Relaxed structures: InAs/In0.125Al0.875As0.375Sb0.625 on In0.75Al0.25As(001)

Each layer is strained to the substrate's lattice, and an alloy is one quasirandom cell.

Bulk In0.125Al0.875As0.375Sb0.625, strained in its (001) plane (14 Al, 6 As, 2 In and 10 Sb atoms), relaxed in r2SCAN+rVV10:
32
Lattice="8.4584 0 0 0 8.4584 0 0 0 12.1206" pbc="T T T"
In 4.232 4.335 0.614
Al 0.012 4.353 0.606
Al 0.106 8.351 0.721
In 4.127 8.372 0.733
Sb 2.034 4.251 2.292
Sb 6.434 4.261 2.286
As 2.011 8.421 2.287
Sb 6.427 8.429 2.296
Al 2.081 1.986 3.721
Al 6.363 2.117 3.842
Al 2.086 6.458 3.758
Al 6.358 6.342 3.887
Sb 0.037 2.078 5.405
Sb 4.183 2.077 5.364
Sb 0.039 6.375 5.399
Sb 4.181 6.377 5.368
Al 0.127 4.244 6.917
Al 4.098 4.241 6.915
Al 0.007 8.437 7.018
Al 4.222 8.44 7.018
As 2.102 4.271 8.39
Sb 6.354 4.256 8.362
As 2.101 8.427 8.373
As 6.359 8.406 8.364
Al 2.078 2.111 9.645
Al 6.39 1.986 9.739
Al 2.097 6.363 9.811
Al 6.371 6.448 9.9
As 4.205 6.397 11.13
Sb 4.204 2.083 11.155
Sb 0.038 2.085 11.322
As 0.037 6.391 11.291

A superlattice of the two layers (20 Al, 31 As, 28 In and 17 Sb atoms), relaxed in r2SCAN:
96
Lattice="8.4584 0 0 0 8.4584 0 0 0 36.7895" pbc="T T T"
In 4.229 0.02 0.835
In 4.196 4.206 0.796
In 8.453 0.018 0.895
In 0.023 4.208 0.861
As 6.322 4.216 2.344
As 2.128 0.012 2.398
As 6.324 0.011 2.398
As 2.128 4.217 2.399
In 2.119 2.113 3.949
In 6.334 2.129 3.929
In 2.12 6.345 3.924
In 6.334 6.328 3.906
As 4.232 2.118 5.48
As 8.451 2.118 5.469
As 4.232 6.341 5.462
As 8.451 6.341 5.451
In 4.229 4.234 7.008
In 8.457 4.234 7.007
In 4.231 8.454 7.004
In 8.455 8.454 7.002
As 2.117 4.232 8.544
As 6.341 4.233 8.543
As 2.116 8.456 8.544
As 6.341 8.456 8.545
In 2.125 2.117 10.082
In 6.335 2.116 10.078
In 2.124 6.342 10.087
In 6.335 6.344 10.084
As 4.233 2.12 11.639
As 8.456 2.122 11.599
As 4.233 6.34 11.643
As 8.456 6.339 11.604
In 0.002 0.002 13.12
In 8.448 4.23 13.143
In 4.232 0.001 13.18
In 4.244 4.229 13.197
As 2.088 0.002 14.681
As 6.376 0.001 14.687
As 2.09 4.229 14.689
As 6.374 4.229 14.736
In 2.068 2.114 16.219
In 2.074 6.347 16.218
In 6.401 2.09 16.255
In 6.396 6.368 16.254
As 4.219 2.093 17.68
As 4.219 6.368 17.695
As 0.023 2.096 17.88
As 0.024 6.365 17.881
Al 0.083 0.003 19.243
In 4.161 0.007 19.248
Al 0.018 4.23 19.164
In 4.227 4.225 19.17
As 2.017 0.01 20.77
Sb 6.433 0.011 20.832
Sb 2.034 4.217 20.835
Sb 6.436 4.218 20.821
Al 2.086 6.479 22.215
Al 2.082 1.976 22.26
Al 6.363 2.118 22.403
Al 6.358 6.34 22.359
Sb 4.177 6.382 23.828
Sb 0.043 2.077 23.93
Sb 4.178 2.075 23.886
Sb 0.042 6.381 23.861
Al 0.131 4.261 25.393
Al 4.095 4.256 25.387
Al 0.007 8.423 25.499
Al 4.222 8.427 25.495
Sb 6.352 4.263 26.822
As 2.103 8.418 26.835
As 6.357 8.398 26.825
As 2.104 4.278 26.853
Al 2.08 2.11 28.085
Al 6.386 1.984 28.182
Al 2.098 6.364 28.259
Al 6.368 6.45 28.35
Sb 4.201 2.079 29.591
As 4.202 6.401 29.563
Sb 0.04 2.082 29.749
As 0.039 6.393 29.712
Al 0.011 4.358 31.126
In 4.231 4.34 31.152
Al 0.114 8.344 31.255
In 4.114 8.367 31.285
Sb 2.024 4.258 32.807
Sb 6.443 4.273 32.797
As 1.999 8.406 32.84
Sb 6.434 8.416 32.805
Al 2.066 2.002 34.224
Al 6.371 2.115 34.311
Al 2.07 6.434 34.309
Al 6.368 6.344 34.406
Sb 4.196 2.093 35.783
Sb 0.016 2.095 35.87
Sb 0.019 6.359 35.938
Sb 4.194 6.362 35.857
